Relaxed structures: P63/mmc WSe2(0001) on C2/c Nb2O5(100)

6 cells of WSe2(0001) on 2 of Nb2O5(100), with [1-100] along [001]; the film is strained by −1.6% and −3.0% in the plane and +1.6% along its normal. The learned potential PET-MAD placed the film on the substrate, for up to three pairs of terminations. DFT then relaxed up to 6 Å on each side of the interface, with the rest of the substrate held and the rest of the film rigid, and the same atoms of each slab alone.

The interface (24 Nb, 60 O, 48 Se and 24 W atoms), relaxed in r2SCAN+rVV10:
156
Lattice="0 5.5447 0 -9.7361 0 0 0 0 57.6" pbc="T T F"
O -5.008 2.349 7.031
O -0.14 2.349 7.031
O -9.595 5.122 7.034
O -4.726 5.122 7.034
Nb -5.954 0.767 7.832
Nb -1.086 0.767 7.832
O -7.405 2.125 7.816
O -2.537 2.125 7.816
Nb -8.659 3.539 7.831
Nb -3.791 3.539 7.831
O -7.199 4.896 7.813
O -2.331 4.896 7.813
O -5.383 0.87 9.623
O -0.515 0.87 9.623
O -9.223 3.641 9.623
O -4.355 3.641 9.623
O -7.583 0.005 10.959
O -2.716 0.005 10.959
O -7.022 2.777 10.959
O -2.154 2.777 10.959
Nb -6.051 1.32 11.36
Nb -1.183 1.32 11.36
Nb -8.552 4.093 11.361
Nb -3.684 4.093 11.361
O -9.384 2.2 12.166
O -4.516 2.2 12.166
O -5.22 4.972 12.166
O -0.352 4.972 12.166
O -6.95 1.142 13.258
O -2.082 1.142 13.258
O -7.654 3.915 13.258
O -2.786 3.915 13.258
Nb -8.477 2.033 14.073
Nb -3.609 2.033 14.073
Nb -6.127 4.805 14.073
Nb -1.259 4.805 14.073
O -9.46 0.571 14.455
O -4.592 0.571 14.455
O -5.144 3.344 14.455
O -0.276 3.344 14.455
O -7.788 2.5 15.795
O -2.92 2.5 15.795
O -6.816 5.272 15.795
O -1.948 5.272 15.795
O -5.144 1.657 17.134
O -0.276 1.657 17.134
O -9.46 4.429 17.134
O -4.592 4.429 17.134
Nb -6.127 0.195 17.517
Nb -1.259 0.195 17.517
Nb -8.477 2.967 17.517
Nb -3.609 2.967 17.517
O -7.654 1.086 18.332
O -2.786 1.086 18.332
O -6.95 3.858 18.332
O -2.082 3.858 18.332
O -5.221 0.028 19.423
O -0.353 0.033 19.425
O -9.384 2.804 19.424
O -4.515 2.801 19.423
Nb -8.558 0.925 20.243
Nb -3.689 0.922 20.234
Nb -6.047 3.695 20.237
Nb -1.179 3.697 20.241
O -7.023 2.229 20.628
O -2.153 2.231 20.63
O -7.583 5.003 20.63
O -2.714 5.001 20.629
O -9.223 1.391 21.969
O -4.362 1.368 21.956
O -5.382 4.14 21.962
O -0.509 4.163 21.965
O -7.164 0.184 23.702
O -2.576 2.957 23.689
O -2.293 0.186 23.776
Nb -8.649 1.512 23.77
Nb -3.778 1.513 23.751
O -7.447 2.958 23.789
Nb -5.961 4.285 23.761
Nb -1.091 4.284 23.762
O -5.055 2.631 24.514
O -0.199 2.664 24.534
O -9.548 5.436 24.534
O -4.679 5.404 24.515
Se -7.391 1.34 27.233
Se -5.772 4.108 27.249
Se -2.49 4.112 27.235
Se -4.107 1.335 27.254
Se -0.889 1.334 27.263
Se -8.994 4.107 27.266
W -8.999 0.416 28.95
W -5.755 0.421 28.926
W -7.379 3.185 28.948
W -4.126 3.194 28.927
W -2.501 0.412 28.951
W -0.883 3.188 28.951
Se -7.368 1.332 30.635
Se -4.135 1.342 30.624
Se -0.884 1.335 30.647
Se -8.996 4.107 30.645
Se -5.748 4.115 30.623
Se -2.513 4.104 30.637
Se -8.998 2.236 34.038
Se -5.753 2.236 34.038
Se -2.507 2.236 34.038
Se -7.375 5.009 34.038
Se -4.13 5.009 34.038
Se -0.885 5.009 34.038
W -8.998 0.384 35.731
W -5.753 0.384 35.731
W -2.507 0.384 35.731
W -7.375 3.156 35.731
W -4.13 3.156 35.731
W -0.885 3.156 35.731
Se -8.998 2.237 37.424
Se -5.753 2.237 37.424
Se -2.507 2.237 37.424
Se -7.375 5.009 37.424
Se -4.13 5.009 37.424
Se -0.884 5.009 37.424
Se -8.997 0.386 40.681
Se -5.752 0.386 40.681
Se -2.506 0.386 40.681
Se -7.374 3.158 40.681
Se -4.129 3.158 40.681
Se -0.884 3.158 40.681
W -8.997 2.239 42.375
W -5.752 2.239 42.375
W -2.506 2.239 42.375
W -7.374 5.011 42.375
W -4.129 5.011 42.375
W -0.884 5.011 42.375
Se -8.997 0.386 44.068
Se -5.751 0.386 44.068
Se -2.506 0.386 44.068
Se -7.374 3.158 44.068
Se -4.129 3.158 44.068
Se -0.883 3.158 44.068
Se -8.996 2.221 47.388
Se -5.751 2.221 47.388
Se -2.506 2.221 47.388
Se -7.374 4.994 47.388
Se -4.128 4.994 47.388
Se -0.883 4.994 47.388
W -8.996 0.369 49.077
W -5.751 0.369 49.077
W -2.506 0.369 49.077
W -7.374 3.141 49.077
W -4.128 3.141 49.077
W -0.883 3.141 49.077
Se -8.993 2.221 50.771
Se -5.748 2.221 50.771
Se -2.502 2.221 50.771
Se -7.37 4.994 50.771
Se -4.125 4.994 50.771
Se -0.88 4.994 50.771

The strained slab of P63/mmc WSe2(0001) alone (48 Se and 24 W atoms), relaxed in r2SCAN+rVV10:
72
Lattice="0 5.5447 0 -9.7361 0 0 0 0 38.4" pbc="T T F"
Se -7.38 1.351 7.466
Se -4.135 1.351 7.466
Se -0.89 1.351 7.466
Se -9.003 4.123 7.466
Se -5.758 4.123 7.466
Se -2.512 4.123 7.466
W -9.003 0.431 9.158
W -5.758 0.431 9.158
W -2.512 0.431 9.158
W -7.38 3.204 9.158
W -4.135 3.204 9.158
W -0.889 3.204 9.158
Se -7.38 1.351 10.85
Se -4.135 1.351 10.849
Se -0.889 1.351 10.849
Se -9.003 4.123 10.85
Se -5.758 4.123 10.849
Se -2.512 4.123 10.849
Se -9 2.261 14.142
Se -5.754 2.261 14.142
Se -2.509 2.261 14.142
Se -7.377 5.034 14.142
Se -4.132 5.034 14.142
Se -0.886 5.034 14.142
W -9 0.409 15.835
W -5.755 0.409 15.835
W -2.509 0.409 15.835
W -7.377 3.181 15.835
W -4.132 3.181 15.835
W -0.886 3.181 15.835
Se -8.999 2.262 17.528
Se -5.754 2.262 17.528
Se -2.509 2.262 17.528
Se -7.377 5.034 17.528
Se -4.131 5.034 17.528
Se -0.886 5.034 17.528
Se -8.999 0.411 20.785
Se -5.753 0.411 20.785
Se -2.508 0.411 20.785
Se -7.376 3.183 20.785
Se -4.131 3.183 20.785
Se -0.885 3.183 20.785
W -8.999 2.264 22.479
W -5.753 2.264 22.479
W -2.508 2.264 22.479
W -7.376 5.036 22.479
W -4.131 5.036 22.479
W -0.885 5.036 22.479
Se -8.998 0.411 24.172
Se -5.753 0.411 24.172
Se -2.508 0.411 24.172
Se -7.376 3.183 24.172
Se -4.13 3.183 24.172
Se -0.885 3.183 24.172
Se -8.998 2.247 27.492
Se -5.753 2.247 27.492
Se -2.507 2.247 27.492
Se -7.375 5.019 27.492
Se -4.13 5.019 27.492
Se -0.885 5.019 27.492
W -8.998 0.394 29.181
W -5.753 0.394 29.181
W -2.507 0.394 29.181
W -7.375 3.166 29.181
W -4.13 3.166 29.181
W -0.884 3.166 29.181
Se -8.995 2.247 30.875
Se -5.749 2.247 30.875
Se -2.504 2.247 30.875
Se -7.372 5.019 30.875
Se -4.127 5.019 30.875
Se -0.881 5.019 30.875
